Relaxed structures from a DFT study of an O vacancy in amorphous In-Zn oxide (In:Zn = 1:1)

They can include metastable forms and reference structures, such as a clean host or a free molecule. Learned potentials proposed many of the starting structures, and made any amorphous part.

A periodic cell (In36O89Zn36, charge +2), relaxed in r2SCAN:
161
Lattice="12.7925 0 0 0 12.7925 0 0 0 12.7925" pbc="T T T"
Zn 8.963 0.75 0.003
Zn 9.225 9.772 0.14
O 4.842 1.478 0.215
O 2.912 3.935 0.369
In 12.535 0.964 0.533
O 8.407 5.99 0.457
O 2.671 8.995 0.516
O 1.824 1.325 0.613
Zn 4.791 3.338 0.727
O 11.297 6.346 0.7
In 6.572 6.924 0.715
In 0.698 8.166 0.654
O 11.926 3.111 0.831
O 8.596 2.714 0.891
O 7.402 8.983 0.912
In 5.702 12.522 0.991
O 10.563 0.728 1.192
O 1.404 6.346 1.228
O 3.868 11.616 1.192
Zn 12.566 4.999 1.332
O 7.682 0.022 1.372
O 9.679 10.207 1.925
Zn 9.713 6.124 1.968
In 2.522 0.078 2.185
Zn 7.428 1.861 2.245
In 10.342 2.733 2.204
Zn 2.305 3.358 2.22
In 3.558 9.714 2.203
O 12.57 8.963 2.314
O 0.439 12.547 2.263
O 5.834 2.953 2.472
In 9.592 12.21 2.494
O 6.128 6.553 2.711
Zn 10.755 8.814 2.847
O 0.793 4.403 2.888
O 9.154 7.697 2.944
In 7.814 9.485 2.928
O 10.053 4.614 3.076
Zn 2.083 6.118 3.079
O 5.505 9.752 3.12
O 2.871 1.774 3.346
In 0.301 10.651 3.305
O 8.9 1.315 3.41
O 3.494 4.687 3.392
O 5.678 12.73 3.419
O 3.256 7.935 3.497
O 2.455 11.106 3.489
In 5.581 4.769 3.562
O 11.327 11.768 3.835
Zn 12.505 0.578 3.945
O 11.58 2.213 3.946
In 4.814 1.689 4.084
O 8.451 11.232 4.051
In 5.349 7.891 4.171
Zn 0.03 3.674 4.471
Zn 5.008 11.069 4.562
Zn 7.259 12.565 4.657
Zn 10.029 4.929 4.944
Zn 9.105 7.693 4.897
O 7.285 8.58 4.925
O 10.545 9.109 4.854
Zn 9.882 1.791 4.967
O 0.914 9.612 5.132
O 5.436 3.367 5.19
O 1.656 6.215 5.169
O 5.009 6.197 5.351
In 10.16 11.13 5.429
O 0.841 0.127 5.534
In 3.185 4.725 5.506
In 2.411 8.123 5.507
O 3.882 0.216 5.691
Zn 2.31 1.474 5.716
O 1.633 3.285 5.684
In 2.24 11.281 5.704
O 9.085 3.347 5.816
O 3.821 9.767 5.766
O 11.78 4.458 5.946
O 7.265 1.008 6.135
O 9.457 6.338 6.082
Zn 12.091 9.006 6.051
O 6.21 11.24 6.058
O 10.387 0.473 6.299
Zn 0.239 5.871 6.538
In 7.079 3.107 6.599
In 7.34 9.579 6.808
O 11.665 10.788 6.939
Zn 12.233 0.26 7.004
O 8.782 11.061 7.034
In 5.503 0.069 7.239
O 12.279 7.512 7.18
In 10.539 3.351 7.381
In 5.467 6.209 7.402
O 3.777 4.75 7.503
O 3.049 7.608 7.54
In 8.706 0.329 7.632
Zn 0.957 3.209 7.566
O 7.084 4.917 7.634
O 2.417 1.721 7.765
In 10.388 6.972 7.836
O 5.925 8.387 7.8
O 2.014 10.691 7.765
O 5.638 2.193 7.938
O 12.147 2.202 8.049
In 3.892 9.529 7.968
O 9.191 8.685 8.133
O 0.954 5.075 8.307
Zn 10.189 10.457 8.323
Zn 0.208 10.609 8.406
O 8.835 2.414 8.463
O 4.359 11.645 8.54
O 10.304 4.991 8.598
In 3.813 2.944 8.692
O 0.393 12.575 8.685
In 2.511 12.681 8.866
O 6.966 12.726 8.868
In 2.766 6.082 9.082
In 8.303 4.827 9.352
O 9.73 12.372 9.405
O 4.978 6.289 9.485
Zn 12.352 5.409 9.652
O 11.594 10.238 9.671
In 6.375 1.736 9.948
In 12.597 1.247 9.996
O 11.252 6.946 10.018
In 6.065 7.988 9.982
Zn 8.864 8.517 10.032
O 4.335 1.346 10.102
Zn 9.49 1.599 10.096
O 4.246 9.292 10.069
O 7.93 6.75 10.22
O 3.371 4.255 10.272
O 7.333 9.675 10.438
O 1.676 1.875 10.53
O 6.793 3.757 10.508
Zn 4.537 11.196 10.51
In 7.826 11.756 10.556
Zn 11.773 8.639 10.713
Zn 5.157 4.91 10.877
O 2.693 11.896 10.909
Zn 10.935 11.624 10.954
O 11.021 1.828 11.145
O 2.43 6.844 11.063
O 7.928 1.106 11.192
O 9.541 4.443 11.238
O 0.089 4.483 11.232
Zn 1.787 3.624 11.328
Zn 3.464 8.381 11.647
Zn 1.138 11 11.576
O 9.933 8.565 11.658
O 12.582 12.426 11.655
In 3.159 1.025 11.83
Zn 11.253 3.626 11.839
In 9.997 6.463 11.799
O 5.939 11.548 11.822
O 0.297 9.355 11.862
O 9.323 11.521 12.029
O 5.429 7.961 12.096
Zn 6.356 9.724 12.291
In 7.792 4.096 12.43
Zn 2.515 5.719 12.571
O 5.79 4.911 12.771

A periodic cell (In36O89Zn36, charge +2), relaxed in HSE06:
161
Lattice="12.7925 0 0 0 12.7925 0 0 0 12.7925" pbc="T T T"
Zn 8.927 0.736 0.012
Zn 9.197 9.768 0.134
O 4.812 1.466 0.201
O 2.903 3.942 0.387
O 8.384 5.994 0.447
In 12.521 0.952 0.546
O 2.761 8.974 0.545
O 1.81 1.246 0.561
Zn 4.79 3.33 0.709
O 11.239 6.266 0.73
In 6.562 6.915 0.703
In 0.792 8.242 0.684
O 11.917 3.074 0.84
O 8.584 2.713 0.88
O 7.376 8.98 0.923
In 5.691 12.531 0.957
O 10.548 0.712 1.187
O 1.387 6.389 1.244
O 3.887 11.619 1.237
Zn 12.565 4.989 1.329
O 7.65 0.026 1.382
O 9.658 10.223 1.916
Zn 9.669 6.091 1.988
In 2.515 0.083 2.17
Zn 7.423 1.87 2.245
In 10.329 2.723 2.201
In 3.581 9.732 2.237
Zn 2.317 3.39 2.256
O 12.573 9.024 2.278
O 0.439 12.561 2.279
O 5.815 2.952 2.462
In 9.586 12.213 2.501
O 6.112 6.517 2.691
Zn 10.755 8.837 2.819
O 0.786 4.423 2.899
O 9.16 7.71 2.926
In 7.821 9.488 2.923
O 9.991 4.575 3.095
Zn 2.064 6.13 3.096
O 5.514 9.736 3.142
O 2.887 1.774 3.312
In 0.299 10.671 3.32
O 8.907 1.317 3.399
O 3.491 4.705 3.428
O 5.676 12.737 3.447
O 3.277 7.953 3.522
O 2.439 11.114 3.485
In 5.572 4.747 3.565
O 11.324 11.768 3.837
O 11.576 2.219 3.946
Zn 12.497 0.583 3.953
In 4.807 1.686 4.082
In 5.373 7.862 4.143
O 8.457 11.229 4.051
Zn 0.021 3.678 4.484
Zn 5.011 11.071 4.569
Zn 7.256 12.557 4.66
O 10.565 9.121 4.827
Zn 9.123 7.71 4.878
O 7.29 8.58 4.914
Zn 9.88 1.782 4.97
Zn 10.02 4.906 4.965
O 0.92 9.613 5.128
O 5.485 3.345 5.167
O 1.658 6.245 5.185
O 5.022 6.202 5.35
In 10.164 11.121 5.427
O 0.841 0.131 5.543
In 3.168 4.759 5.52
In 2.429 8.145 5.508
O 3.877 0.241 5.703
O 1.645 3.299 5.695
In 2.229 11.29 5.7
Zn 2.305 1.481 5.753
O 9.098 3.326 5.843
O 3.801 9.803 5.78
O 11.787 4.457 5.98
Zn 12.093 8.995 6.039
O 7.276 0.994 6.146
O 9.48 6.359 6.058
O 6.205 11.244 6.066
O 10.379 0.442 6.29
In 7.093 3.085 6.598
Zn 0.237 5.886 6.558
In 7.321 9.583 6.784
O 11.655 10.765 6.939
Zn 12.22 0.275 7.008
O 8.779 11.028 7.02
In 5.504 0.072 7.235
O 12.259 7.515 7.193
In 10.522 3.363 7.419
In 5.499 6.199 7.382
O 3.795 4.748 7.489
O 3.035 7.632 7.54
In 8.703 0.298 7.624
Zn 0.943 3.234 7.569
O 7.08 4.893 7.623
O 2.412 1.73 7.788
In 10.382 6.954 7.834
O 5.931 8.387 7.779
O 2.006 10.71 7.758
O 5.639 2.186 7.928
O 12.14 2.216 8.049
In 3.877 9.54 7.963
O 9.219 8.662 8.164
O 0.985 5.101 8.335
Zn 10.192 10.427 8.322
O 8.843 2.357 8.443
Zn 0.193 10.62 8.398
O 4.348 11.653 8.52
O 10.201 5.009 8.578
In 3.825 2.938 8.687
O 0.387 12.586 8.686
In 2.502 12.672 8.837
O 6.959 12.716 8.863
In 2.818 6.084 9.069
In 8.267 4.859 9.36
O 9.703 12.336 9.395
O 4.997 6.291 9.451
O 11.604 10.237 9.692
Zn 12.512 5.512 9.763
In 6.389 1.734 9.925
In 12.613 1.259 9.991
In 6.062 7.998 9.955
O 4.256 9.294 10.05
O 4.356 1.359 10.099
Zn 9.483 1.571 10.089
O 11.279 6.926 10.056
Zn 8.859 8.489 10.055
O 7.882 6.757 10.21
O 3.396 4.249 10.253
O 7.334 9.671 10.435
O 1.676 1.888 10.527
O 6.815 3.744 10.499
Zn 4.528 11.204 10.487
In 7.807 11.747 10.546
Zn 11.775 8.646 10.742
Zn 5.177 4.909 10.857
Zn 10.903 11.632 10.941
O 2.678 11.906 10.871
O 2.459 6.821 11.048
O 11.033 1.863 11.089
O 7.918 1.085 11.177
O 9.544 4.46 11.249
Zn 1.824 3.614 11.348
O 0.141 4.521 11.327
Zn 1.093 11.037 11.539
Zn 3.484 8.363 11.632
O 9.939 8.54 11.678
O 12.543 12.444 11.652
In 3.158 1.014 11.797
Zn 11.27 3.632 11.839
In 10.018 6.449 11.827
O 0.384 9.324 11.832
O 5.924 11.533 11.816
O 9.291 11.51 12.017
O 5.446 7.937 12.069
Zn 6.349 9.705 12.275
In 7.803 4.103 12.425
Zn 2.483 5.734 12.595
O 5.801 4.895 12.751

A periodic cell (In36O89Zn36, charge +2), relaxed in r2SCAN:
161
Lattice="12.7925 0 0 0 12.7925 0 0 0 12.7925" pbc="T T T"
Zn 9.105 9.716 0.136
O 2.931 4.083 0.274
Zn 4.771 3.405 0.534
O 8.473 5.928 0.46
In 12.656 0.989 0.687
O 11.328 6.432 0.702
In 6.623 6.864 0.671
O 11.951 3.1 0.816
In 0.127 8.082 0.839
In 5.756 12.687 0.756
O 8.664 2.695 0.883
O 7.346 8.929 0.864
O 1.955 1.607 1.047
O 3.772 12.225 0.981
O 1.38 6.474 1.208
O 10.607 0.717 1.283
Zn 12.497 4.997 1.349
O 7.67 0.072 1.362
O 1.463 10.124 1.356
O 9.559 10.165 1.945
Zn 2.156 3.381 1.982
Zn 9.698 6.169 1.999
In 3.435 9.79 1.985
Zn 7.444 1.911 2.195
In 10.378 2.719 2.207
O 5.813 3.041 2.294
In 2.574 0.169 2.531
In 9.576 12.164 2.513
O 0.52 12.598 2.463
O 5.993 6.671 2.64
O 12.301 8.656 2.692
O 0.764 4.393 2.853
In 7.655 9.492 2.892
O 10.168 4.631 3.043
Zn 2.071 6.109 2.999
O 8.955 7.641 3.008
O 5.424 9.823 2.985
Zn 10.498 8.837 3.083
In 0.292 10.536 3.091
O 3.458 4.562 3.347
O 3.128 7.982 3.341
O 5.673 0.13 3.479
O 8.79 1.257 3.481
In 5.537 4.902 3.512
O 3.013 11.264 3.738
O 11.291 11.647 3.826
In 4.92 1.975 3.93
O 11.57 2.14 3.95
O 2.936 1.61 3.993
Zn 12.453 0.453 4.125
In 5.146 8.018 4.135
O 8.359 11.235 4.074
Zn 4.95 11.199 4.355
Zn 0.024 3.619 4.456
Zn 7.341 12.782 4.516
Zn 10.041 4.922 4.929
O 7.112 8.611 4.88
Zn 9.89 1.756 4.975
O 1.558 6.182 5.049
Zn 8.863 7.645 4.973
O 5.697 3.481 5.102
O 10.32 9.085 5.052
O 0.893 9.711 5.054
O 4.88 6.236 5.258
In 3.054 4.706 5.444
In 2.259 8.081 5.386
In 10.087 11.133 5.475
O 0.82 0.057 5.672
O 1.53 3.288 5.743
O 9.115 3.321 5.795
O 3.762 9.496 5.825
In 2.276 11.206 5.829
Zn 2.236 1.444 5.922
O 11.761 4.426 5.93
Zn 12.044 9.071 6.01
O 5.927 11.257 6.037
O 9.414 6.295 6.081
O 7.257 0.986 6.178
O 10.335 0.415 6.317
Zn 0.189 5.867 6.506
In 7.152 3.086 6.651
In 7.167 9.677 6.697
O 3.515 12.756 6.785
O 11.668 10.795 7.023
Zn 12.188 0.181 7.099
O 12.257 7.533 7.088
O 8.667 11.041 7.057
In 5.552 0.136 7.245
In 5.478 6.107 7.273
In 10.543 3.313 7.376
O 3.793 4.662 7.386
O 2.851 7.412 7.462
Zn 0.806 3.237 7.617
O 7.131 4.912 7.616
In 8.65 0.286 7.695
O 5.94 8.299 7.7
In 10.378 6.972 7.812
In 3.812 9.174 7.948
O 2.157 1.877 7.999
O 5.673 2.189 8.023
O 2.156 10.62 7.976
O 12.059 2.109 8.134
O 9.26 8.688 8.196
O 0.891 5.087 8.281
O 8.834 2.396 8.439
Zn 10.176 10.452 8.373
Zn 0.259 10.571 8.531
In 3.816 2.893 8.611
O 10.341 4.969 8.576
O 0.427 12.524 8.766
O 6.796 12.644 8.928
In 2.539 12.672 8.869
In 2.764 5.947 8.996
In 8.339 4.731 9.337
O 5.001 6.263 9.344
O 9.642 12.288 9.425
Zn 12.313 5.39 9.644
In 6.25 7.914 9.835
O 11.602 10.248 9.767
O 4.076 1.016 9.917
O 4.383 9.314 9.928
O 11.243 6.94 9.995
In 12.599 1.137 10.098
Zn 9.41 1.563 10.095
Zn 8.982 8.536 10.082
In 6.116 1.597 10.236
O 3.428 4.167 10.213
O 8.089 6.679 10.179
O 6.798 3.662 10.486
O 7.39 9.591 10.505
In 7.768 11.66 10.587
Zn 11.861 8.594 10.701
Zn 5.229 4.96 10.799
O 2.467 6.806 10.915
O 2.51 11.791 11.014
O 1.47 1.785 11.094
Zn 10.966 11.554 11.102
O 7.886 1.025 11.21
O 10.952 1.715 11.157
O 9.592 4.376 11.227
O 0.115 4.493 11.223
Zn 4.139 10.826 11.194
Zn 1.847 3.63 11.324
Zn 3.664 8.126 11.488
In 9.977 6.429 11.745
O 10.015 8.542 11.736
Zn 11.313 3.53 11.78
O 5.603 7.602 11.826
O 5.92 11.502 11.808
O 0.455 9.043 11.88
O 12.586 12.319 11.941
In 3.093 0.834 12.028
O 9.307 11.501 12.081
Zn 1.126 10.834 12.21
O 5.07 1.658 12.43
In 7.826 4.039 12.392
Zn 6.093 9.565 12.351
Zn 2.343 5.838 12.506
O 5.874 4.896 12.702
Zn 9.051 0.702 12.781
O 4.037 9.517 12.789

A periodic cell (In36O89Zn36, charge +2), relaxed in HSE06:
161
Lattice="12.7925 0 0 0 12.7925 0 0 0 12.7925" pbc="T T T"
Zn 8.951 0.638 0.016
O 3.992 9.487 0.019
Zn 9.062 9.707 0.131
O 2.85 4.043 0.197
Zn 4.709 3.449 0.53
O 8.454 5.928 0.479
In 6.595 6.84 0.648
In 12.537 0.872 0.696
In 5.732 12.732 0.665
O 11.32 6.455 0.774
O 1.804 1.491 0.897
O 8.609 2.692 0.922
O 11.941 3.04 0.895
In 0.132 8.068 0.908
O 7.319 8.905 0.867
O 3.768 12.311 0.946
O 1.534 6.628 1.226
O 10.531 0.654 1.259
O 7.597 0.063 1.389
O 1.468 10.177 1.395
Zn 1.717 3.315 1.592
Zn 12.125 4.977 1.737
O 9.497 10.195 1.946
Zn 9.608 6.217 2.03
In 3.406 9.726 2.007
Zn 7.377 1.889 2.237
In 10.309 2.635 2.232
O 5.768 3.069 2.271
In 2.526 0.151 2.476
O 0.477 12.593 2.482
O 6.038 6.655 2.632
In 9.537 12.17 2.567
O 12.273 8.707 2.708
O 0.776 4.39 2.843
Zn 2.162 6.018 2.935
In 7.638 9.51 2.879
O 10.353 4.665 2.969
O 8.944 7.689 3.034
O 5.431 9.836 2.977
Zn 10.474 8.909 3.097
In 0.3 10.546 3.127
O 8.852 1.325 3.435
O 3.199 8.009 3.369
O 5.667 0.231 3.514
O 3.539 4.621 3.452
In 5.587 4.919 3.555
O 2.984 11.264 3.71
O 11.264 11.639 3.842
In 4.825 2.058 3.877
O 2.896 1.541 3.963
O 11.572 2.141 3.961
Zn 12.431 0.441 4.15
In 5.204 8.013 4.101
O 8.355 11.253 4.101
Zn 4.905 11.269 4.271
Zn 0.077 3.572 4.482
Zn 7.235 12.696 4.626
Zn 10.142 4.907 4.917
O 7.121 8.652 4.881
Zn 9.88 1.727 5.008
O 1.582 6.216 5.043
Zn 8.871 7.691 5.002
O 5.792 3.448 5.059
O 10.336 9.103 5.068
O 0.915 9.711 5.062
O 4.988 6.289 5.279
In 2.305 8.103 5.359
In 3.062 4.766 5.467
In 10.081 11.124 5.506
O 0.826 0.042 5.675
O 1.58 3.308 5.739
O 9.173 3.335 5.794
In 2.291 11.211 5.843
Zn 2.242 1.435 5.892
O 3.752 9.549 5.871
O 5.952 11.366 5.941
O 11.817 4.42 5.961
O 9.487 6.303 6.019
Zn 12.062 9.06 6.021
O 7.32 0.995 6.221
O 10.337 0.378 6.325
Zn 0.243 5.88 6.518
In 7.205 3.092 6.629
In 7.076 9.753 6.654
O 3.545 12.742 6.793
O 11.671 10.78 7.032
Zn 12.193 0.177 7.098
O 12.276 7.522 7.109
O 8.649 11.002 7.084
In 5.561 0.176 7.256
In 5.55 6.138 7.266
In 10.556 3.335 7.413
O 3.857 4.684 7.359
O 2.858 7.414 7.44
Zn 0.824 3.237 7.602
O 7.159 4.906 7.605
In 8.676 0.268 7.724
O 5.941 8.361 7.708
In 10.413 6.928 7.792
O 2.207 1.889 7.932
O 5.724 2.211 8.012
In 3.766 9.174 7.97
O 2.159 10.643 7.993
O 12.077 2.123 8.118
O 0.954 5.078 8.315
O 9.357 8.623 8.252
O 8.888 2.351 8.443
Zn 10.195 10.397 8.373
In 3.86 2.887 8.537
Zn 0.264 10.583 8.545
O 10.249 4.988 8.563
O 0.435 12.536 8.752
O 6.805 12.634 8.915
In 2.537 12.71 8.857
In 2.848 5.951 8.965
O 5.048 6.28 9.317
In 8.326 4.771 9.352
O 9.651 12.277 9.446
O 4.134 0.969 9.838
Zn 12.572 5.533 9.774
In 6.212 7.957 9.85
O 11.618 10.229 9.779
O 4.341 9.269 9.939
In 12.601 1.123 10.084
Zn 9.437 1.57 10.137
O 3.54 4.149 10.137
O 11.308 6.883 10.088
Zn 8.957 8.475 10.101
In 6.13 1.611 10.214
O 8.033 6.667 10.229
O 6.865 3.653 10.488
O 7.391 9.582 10.489
In 7.742 11.638 10.567
Zn 11.838 8.598 10.744
O 1.593 1.74 10.837
Zn 5.285 4.965 10.777
O 2.422 6.756 10.856
O 2.497 11.773 11.011
O 11.026 1.814 11.131
Zn 10.919 11.538 11.073
O 7.876 1.005 11.199
Zn 2.002 3.54 11.2
Zn 4.1 10.773 11.194
O 9.66 4.394 11.302
O 0.314 4.571 11.365
Zn 3.613 8.043 11.534
Zn 11.427 3.589 11.847
In 10.001 6.421 11.794
O 5.567 7.596 11.833
O 9.995 8.513 11.758
O 5.896 11.468 11.797
O 12.551 12.309 11.899
In 3.083 0.802 11.975
O 0.419 9.028 11.951
O 9.258 11.477 12.062
Zn 1.111 10.816 12.215
O 5.033 1.688 12.363
In 7.855 4.038 12.402
Zn 1.876 5.751 12.388
Zn 6.034 9.55 12.399
O 5.894 4.877 12.678

A periodic cell (In36O89Zn36), relaxed in r2SCAN:
161
Lattice="12.7925 0 0 0 12.7925 0 0 0 12.7925" pbc="T T T"
Zn 9.08 9.694 0.135
O 2.868 3.982 0.319
O 8.414 5.901 0.432
In 0.038 8.097 0.526
In 12.518 0.965 0.61
O 1.787 1.288 0.591
Zn 4.761 3.394 0.674
O 11.204 6.264 0.677
In 6.573 6.834 0.696
O 7.345 8.883 0.848
O 8.604 2.648 0.866
O 11.896 3.083 0.857
In 5.745 12.599 0.911
O 3.778 11.991 1.036
O 1.421 10.151 1.116
O 10.552 0.663 1.23
O 1.259 6.508 1.185
O 7.72 0.012 1.341
Zn 12.476 5.012 1.428
In 3.441 9.859 1.848
Zn 9.65 6.102 1.984
O 9.489 10.133 1.951
Zn 7.373 1.878 2.223
In 10.309 2.675 2.225
Zn 2.307 3.584 2.206
In 2.5 0.226 2.327
O 5.846 3.146 2.383
O 12.244 8.677 2.43
O 0.461 12.573 2.398
In 9.517 12.141 2.506
O 5.984 6.793 2.667
O 0.743 4.487 2.915
In 7.597 9.417 2.894
In 0.262 10.493 2.947
Zn 2.073 6.44 2.994
O 8.952 7.579 3.026
O 3.135 8.118 3.027
Zn 10.488 8.775 3.013
O 5.43 9.918 2.951
O 10.068 4.575 3.081
O 5.759 0.261 3.214
O 2.893 2.018 3.245
O 3.469 4.875 3.334
O 8.838 1.306 3.433
In 5.577 5.007 3.529
O 2.944 11.4 3.69
O 11.259 11.648 3.795
In 4.837 1.987 3.988
O 11.582 2.101 3.953
Zn 12.458 0.405 4.093
O 8.331 11.234 4.078
In 4.902 8.165 4.177
Zn 4.877 11.417 4.152
Zn 0.043 3.561 4.421
Zn 7.235 12.721 4.547
O 7.078 8.57 4.852
O 0.806 9.735 4.877
Zn 9.871 1.748 4.981
Zn 10.065 4.91 4.955
Zn 8.846 7.635 5.002
O 10.286 9.101 4.981
O 5.647 3.588 5.098
O 1.616 6.345 5.12
O 4.892 6.327 5.268
In 3.105 4.86 5.421
In 10.05 11.15 5.443
O 0.931 0.089 5.625
O 4.115 0.823 5.582
O 1.623 3.332 5.668
O 3.722 9.376 5.712
In 2.256 11.144 5.729
Zn 2.332 1.512 5.77
O 9.148 3.33 5.844
O 5.957 11.383 5.785
O 11.794 4.343 5.928
Zn 11.99 9.127 5.883
O 7.3 1.028 6.14
O 9.627 6.366 6.089
In 1.903 8.166 6.071
O 10.361 0.422 6.32
Zn 0.204 5.752 6.443
In 7.086 9.788 6.532
In 7.125 3.143 6.554
O 12.487 7.572 6.943
Zn 12.259 0.103 7.043
O 11.629 10.82 6.988
O 8.648 11.022 7.045
In 5.418 0.161 7.123
In 5.439 6.225 7.276
In 10.61 3.252 7.405
O 3.799 4.707 7.389
O 1.752 9.881 7.477
Zn 0.947 3.168 7.579
O 7.128 4.966 7.566
O 3.166 7.422 7.639
In 8.639 0.288 7.661
O 5.991 8.428 7.69
O 3.759 11.693 7.721
O 2.396 1.802 7.804
In 10.598 6.982 7.847
In 3.908 9.45 7.913
O 5.741 2.224 7.975
O 12.187 2.037 8.073
O 9.479 8.673 8.199
O 0.94 5.04 8.268
Zn 10.211 10.471 8.374
O 8.913 2.361 8.485
Zn 0.241 10.424 8.479
In 3.906 2.963 8.584
O 10.421 4.952 8.565
O 0.566 12.382 8.695
O 6.83 12.633 8.836
In 2.61 0.061 9.048
In 2.817 5.944 9.06
In 8.378 4.761 9.267
O 5.091 6.246 9.373
O 9.724 12.254 9.384
Zn 12.425 5.367 9.706
In 6.277 7.94 9.804
O 11.709 10.114 9.833
O 4.393 9.288 9.924
In 12.628 1.014 10.024
O 4.272 1.189 10.005
In 6.319 1.653 10.013
O 11.382 6.945 10.009
Zn 9.032 8.547 10.03
Zn 9.541 1.526 10.111
O 8.159 6.689 10.136
O 3.466 4.172 10.228
O 6.855 3.696 10.449
O 7.426 9.59 10.465
O 1.698 1.702 10.567
In 7.746 11.659 10.558
Zn 5.264 4.964 10.831
O 2.431 6.777 10.97
Zn 11.939 8.577 10.974
O 2.627 11.822 11.007
O 7.953 1.018 11.14
O 11.097 1.758 11.138
Zn 10.94 11.457 11.051
O 9.61 4.349 11.205
Zn 4.233 10.799 11.167
Zn 1.907 3.473 11.32
O 0.23 4.437 11.269
Zn 3.72 8.043 11.456
In 9.941 6.407 11.716
O 9.981 8.518 11.721
Zn 11.344 3.583 11.823
O 5.651 7.557 11.791
O 12.564 12.3 11.801
In 3.238 0.904 11.94
O 5.97 11.499 11.853
O 9.298 11.458 12.03
Zn 6.117 9.539 12.344
Zn 1.273 11.157 12.294
In 7.822 4.018 12.379
Zn 2.182 5.73 12.526
O 5.049 1.601 12.742
O 5.844 4.848 12.713
O 4.071 9.472 12.695
Zn 8.985 0.678 12.774

A periodic cell (In36O89Zn36), relaxed in HSE06:
161
Lattice="12.7925 0 0 0 12.7925 0 0 0 12.7925" pbc="T T T"
O 4.986 1.566 0.033
Zn 9.045 9.688 0.13
O 2.809 3.916 0.299
O 1.769 0.723 0.416
O 8.368 5.898 0.433
In 0.183 8.279 0.526
In 12.479 0.928 0.642
Zn 4.737 3.401 0.683
O 11.131 6.157 0.693
In 6.54 6.819 0.68
O 7.311 8.865 0.847
O 8.604 2.65 0.857
O 11.935 3.008 0.878
In 5.745 12.573 0.908
O 1.444 10.219 1.148
O 10.519 0.638 1.234
O 1.244 6.572 1.201
O 3.884 11.837 1.226
O 7.698 0.016 1.352
Zn 12.439 5.07 1.505
In 3.474 9.799 1.823
O 9.443 10.14 1.948
Zn 9.6 6.063 1.998
Zn 7.368 1.89 2.22
In 10.306 2.658 2.223
Zn 2.303 3.645 2.221
In 2.528 0.155 2.336
O 5.844 3.173 2.371
O 12.254 8.753 2.405
In 9.496 12.135 2.52
O 0.468 12.61 2.469
O 5.969 6.778 2.649
O 0.731 4.513 2.939
In 7.595 9.386 2.891
Zn 2.074 6.469 2.993
O 8.969 7.586 3.017
O 3.152 8.125 3.032
Zn 10.493 8.8 2.984
O 5.446 9.875 2.981
In 0.273 10.53 2.993
O 2.942 2.007 3.073
O 10.063 4.542 3.096
O 5.771 0.294 3.237
O 8.843 1.313 3.423
O 3.47 4.887 3.354
In 5.579 5.013 3.527
O 2.936 11.453 3.809
O 11.245 11.654 3.8
In 4.824 2.016 3.954
O 11.574 2.109 3.96
Zn 12.441 0.412 4.142
O 8.33 11.231 4.086
Zn 4.881 11.419 4.106
In 4.904 8.163 4.196
Zn 0.033 3.56 4.441
Zn 7.237 12.726 4.539
O 7.095 8.562 4.858
O 0.809 9.734 4.901
Zn 9.866 1.737 4.985
Zn 10.082 4.883 4.978
Zn 8.882 7.652 4.991
O 10.311 9.112 4.962
O 5.706 3.592 5.053
O 1.611 6.363 5.14
O 4.898 6.333 5.265
In 3.088 4.886 5.422
In 10.047 11.139 5.443
O 4.134 0.958 5.604
O 0.919 0.094 5.672
O 1.639 3.334 5.661
O 3.717 9.349 5.726
Zn 2.319 1.502 5.823
In 2.242 11.143 5.776
O 5.936 11.39 5.77
O 9.169 3.313 5.869
Zn 11.988 9.122 5.904
O 11.812 4.325 5.981
O 7.32 1.02 6.137
O 9.665 6.376 6.066
In 1.9 8.176 6.087
O 10.355 0.394 6.311
In 7.146 3.143 6.517
Zn 0.201 5.762 6.466
In 7.06 9.804 6.502
O 12.474 7.567 6.971
O 11.626 10.816 7
O 8.639 10.992 7.032
Zn 12.243 0.104 7.074
In 5.425 0.178 7.079
In 5.471 6.224 7.252
O 3.817 4.718 7.357
In 10.589 3.246 7.453
O 7.127 4.958 7.542
O 1.756 9.883 7.497
In 8.642 0.257 7.647
Zn 0.917 3.175 7.572
O 3.147 7.428 7.64
O 5.992 8.437 7.674
O 3.747 11.718 7.67
O 2.389 1.828 7.831
O 5.764 2.245 7.922
In 10.587 6.959 7.852
In 3.906 9.438 7.899
O 12.173 2.034 8.085
O 9.497 8.645 8.226
O 0.96 5.04 8.305
Zn 10.21 10.445 8.373
O 8.905 2.293 8.479
In 3.937 2.975 8.525
O 10.317 4.96 8.539
Zn 0.237 10.436 8.504
O 0.585 12.391 8.718
O 6.82 12.624 8.806
In 2.631 0.072 9.017
In 2.859 5.945 9.037
In 8.344 4.809 9.264
O 5.106 6.25 9.336
O 9.696 12.228 9.379
Zn 12.573 5.484 9.795
In 6.26 7.951 9.788
O 11.696 10.092 9.84
O 4.331 1.25 9.948
In 6.397 1.683 9.9
O 4.385 9.275 9.897
O 11.375 6.921 10.027
Zn 9.012 8.524 10.046
In 12.646 1 10.052
Zn 9.559 1.486 10.112
O 8.11 6.7 10.141
O 3.508 4.17 10.174
O 6.886 3.703 10.43
O 7.407 9.589 10.454
In 7.718 11.655 10.547
O 1.706 1.738 10.554
Zn 5.282 4.973 10.812
O 2.411 6.732 10.938
Zn 11.922 8.561 10.997
O 2.707 11.892 10.965
O 7.939 1.006 11.119
O 11.126 1.844 11.076
Zn 10.919 11.426 11.053
Zn 1.952 3.505 11.238
O 9.624 4.375 11.23
Zn 4.224 10.771 11.153
O 0.311 4.537 11.38
Zn 3.7 8.002 11.426
O 9.963 8.495 11.735
In 3.294 0.996 11.827
In 9.936 6.403 11.753
O 5.631 7.525 11.768
O 12.499 12.328 11.784
Zn 11.375 3.619 11.866
O 5.96 11.481 11.854
O 9.261 11.445 12.014
Zn 6.099 9.514 12.327
In 7.835 4.021 12.371
Zn 1.388 11.479 12.436
Zn 1.941 5.686 12.477
O 5.843 4.817 12.688
O 4.045 9.432 12.66
Zn 8.947 0.658 12.776
